Relaxed structures from a DFT study of perovskite CaTiO3 with 1 Y for Ti and 1 interstitial H in 8 formula units; lowest arrangement found, stress-free

They can include metastable forms, forms that only their symmetry keeps from distorting, and reference structures, such as a clean host or a free molecule. Many lattices were held, and may come from another functional. Learned potentials proposed many of the starting structures, and made any amorphous part.

A crystal, started in the perovskite structure (8 Ca, 1 H, 24 O, 7 Ti and 1 Y atoms), loosely relaxed in PBEsol with the lattice free:
41
Lattice="7.8314 -0.0373 0.0056 -0.0373 7.6363 -0.0899 0.0055 -0.09 7.7218" pbc="T T T"
O 5.592 2.169 -0.002
O 6.21 5.368 -0.015
O 1.457 5.447 0.087
Ca -0.015 7.419 0.124
Ca 0.011 3.702 0.173
O 2.242 0.086 1.389
O -0.005 1.756 1.549
O 5.617 -0.028 1.652
O 3.862 5.378 1.668
Ti 2.096 1.873 1.759
Ti 6.005 1.838 1.903
Ti 2.022 5.65 1.862
Ti 5.968 5.677 1.971
O 3.908 2.093 2.185
O 6.136 3.77 2.216
O 7.74 6.063 2.178
O 1.674 3.83 2.282
Ca 4.151 0.119 3.634
Ca 4.025 3.877 3.644
O 2.193 6.427 3.624
H 1.878 0.289 3.677
O 1.683 1.306 3.739
O 6.124 1.549 3.838
O 5.474 5.951 3.799
Ca 0.036 3.507 3.907
Ca 7.59 7.384 4.113
O 2.218 3.564 5.101
O 7.63 5.312 5.254
O 5.416 3.678 5.504
O 3.871 1.349 5.616
Y 1.94 5.663 5.692
Ti 2.086 1.818 5.802
Ti 5.961 1.88 5.831
Ti 5.864 5.599 5.83
O 7.743 2.268 5.938
O 6.154 7.532 6.03
O 1.393 0.115 6.134
O 4.015 5.816 6.263
Ca 4.113 0.054 7.626
Ca 4.093 3.847 7.599
O 2.251 2.338 7.654

A crystal, started in the perovskite structure (8 Ca, 1 H, 24 O, 7 Ti and 1 Y atoms), loosely relaxed in PBEsol with the lattice free:
41
Lattice="7.7285 0.0239 0.0046 0.0238 7.6599 0.0953 0.0045 0.0953 7.7899" pbc="T T T"
Ca 7.666 0.221 0.198
O 1.63 2.436 0.151
O 2.234 5.445 0.156
Ca 3.762 7.333 0.174
Ca 7.696 4.052 0.305
O 2.165 0.061 1.646
O 5.5 0.06 1.586
O 3.915 2.354 1.628
O 7.719 6.023 1.702
Ti 1.851 1.948 1.963
Ti 5.704 1.96 1.992
Ti 1.891 5.737 1.99
Ti 5.786 5.799 2.033
O 7.719 1.646 2.162
O 6.082 3.916 2.227
O 3.876 5.625 2.308
O 1.623 3.932 2.418
Ca 3.822 7.585 3.623
Ca 3.865 3.707 3.716
O 2.416 1.716 3.754
O 5.422 1.678 3.796
O 6.084 6.106 3.919
Ca 7.621 0.22 3.994
Ca 7.621 4.238 3.978
O 1.639 6.195 3.994
O 7.616 2.307 5.174
O 5.407 3.921 5.563
O 2.592 4.131 5.62
O 3.98 6.544 5.729
H 4.108 0.51 5.839
Y 1.914 2.063 5.846
Ti 5.93 2.177 5.881
Ti 1.841 5.862 5.856
Ti 5.789 6.01 5.933
O 0.042 5.321 6.07
O 6.371 7.737 6.135
O 4.068 1.452 6.228
O 1.564 7.633 6.42
O 6.225 2.362 7.705
Ca 3.874 3.921 7.651
O 5.527 5.621 7.815

A crystal, started in the perovskite structure (8 Ca, 1 H, 24 O, 7 Ti and 1 Y atoms), relaxed in PBEsol with the lattice free:
41
Lattice="7.7417 -0.0036 -0.0109 -0.0035 7.6678 0.1212 -0.0109 0.1214 7.7833" pbc="T T T"
O 2.332 6.195 0.198
Ca 3.882 4.084 0.267
Ca 3.892 0.13 0.398
O 3.912 2.167 1.602
O 1.685 3.873 1.591
O 6.119 3.864 1.631
O 0 6.145 1.711
Ti 1.855 5.732 1.965
Ti 1.963 1.934 2.123
Ti 5.777 1.989 2.05
Ti 5.776 5.734 2.072
O 5.566 0.053 2.211
O 3.921 5.449 2.243
O 2.257 0.085 2.311
O 0.024 1.799 2.336
Ca -0.006 3.779 3.71
Ca 7.681 7.444 3.689
O 1.526 5.465 3.801
Ca 3.975 0.293 3.938
O 5.465 2.271 3.878
O 2.318 2.351 3.889
O 6.187 5.49 3.867
Ca 3.913 4.083 4.133
O 4.009 6.085 5.323
O 1.274 0.346 5.425
H 0.175 1.493 5.401
O 6.186 0.107 5.473
O 7.673 2.457 5.607
Y 1.908 5.924 5.893
Ti 2.116 1.993 6.035
Ti 5.686 2.057 5.978
Ti 5.781 5.971 5.992
O 3.875 1.408 6.097
O 2.382 3.796 6.249
O 5.353 3.843 6.159
O 7.564 5.497 6.382
Ca 7.693 7.67 7.711
O 1.635 1.692 7.796
O 6.114 1.739 7.762
Ca 0.001 3.674 7.769
O 5.397 6.207 7.818

A crystal, started in the perovskite structure (8 Ca, 1 H, 24 O, 7 Ti and 1 Y atoms), relaxed in r2SCAN+rVV10 with the lattice free:
41
Lattice="7.754 -0.0048 -0.0094 -0.0047 7.6843 0.1138 -0.0094 0.1141 7.7882" pbc="T T T"
O 2.328 6.209 0.196
Ca 3.892 4.087 0.263
Ca 3.903 0.126 0.392
O 3.914 2.164 1.611
O 1.694 3.881 1.586
O 6.111 3.87 1.636
O -0.002 6.142 1.708
Ti 1.869 5.744 1.965
Ti 1.97 1.942 2.115
Ti 5.792 1.986 2.053
Ti 5.792 5.747 2.067
O 5.58 0.051 2.215
O 3.926 5.475 2.242
O 2.242 0.086 2.315
O 0.017 1.806 2.327
Ca -0.006 3.788 3.715
Ca 7.705 7.463 3.689
O 1.541 5.468 3.796
Ca 3.968 0.279 3.937
O 5.479 2.27 3.883
O 2.308 2.358 3.885
O 6.194 5.501 3.867
Ca 3.917 4.085 4.125
O 4.023 6.092 5.332
O 1.31 0.335 5.422
H 0.144 1.518 5.392
O 6.208 0.101 5.483
O 7.688 2.457 5.617
Y 1.915 5.922 5.894
Ti 2.115 1.986 6.033
Ti 5.685 2.054 5.981
Ti 5.796 5.978 5.984
O 3.882 1.405 6.097
O 2.389 3.788 6.25
O 5.363 3.84 6.163
O 7.576 5.493 6.369
Ca 7.707 7.678 7.717
O 1.639 1.686 7.799
O 6.115 1.734 7.769
Ca -0.004 3.682 7.778
O 5.417 6.212 7.817

A crystal, started in the perovskite structure (8 Ca, 1 H, 24 O, 7 Ti and 1 Y atoms), relaxed in LDA with the lattice free:
41
Lattice="7.6619 -0.0032 -0.0072 -0.0031 7.5931 0.1254 -0.0072 0.1261 7.6794" pbc="T T T"
O 1.624 1.549 0.027
O 2.317 6.15 0.201
Ca 3.848 4.052 0.271
Ca 3.858 0.139 0.388
O 3.865 2.148 1.59
O 1.663 3.829 1.573
O 6.059 3.827 1.611
O 7.654 6.085 1.685
Ti 5.738 1.964 2.002
Ti 1.86 5.689 1.955
Ti 5.728 5.687 2.032
Ti 1.949 1.923 2.077
O 5.502 0.05 2.194
O 3.869 5.389 2.226
O 2.232 0.075 2.295
O 0.017 1.775 2.312
Ca 7.65 3.733 3.644
Ca 7.598 7.367 3.643
O 5.411 2.26 3.844
O 1.489 5.398 3.762
O 6.126 5.434 3.84
Ca 3.935 0.315 3.885
O 2.298 2.328 3.858
Ca 3.876 4.047 4.084
O 3.967 6.041 5.243
H 0.196 1.464 5.331
O 6.128 0.116 5.4
O 1.235 0.351 5.354
O 7.604 2.441 5.542
Y 1.891 5.879 5.819
Ti 2.098 1.99 5.94
Ti 5.639 2.043 5.873
Ti 5.727 5.901 5.896
O 3.839 1.396 6.019
O 5.298 3.824 6.087
O 2.368 3.772 6.187
O 7.491 5.451 6.328
Ca 7.611 7.595 7.604
O 6.053 1.724 7.676
Ca 0.012 3.633 7.659
O 5.337 6.154 7.731
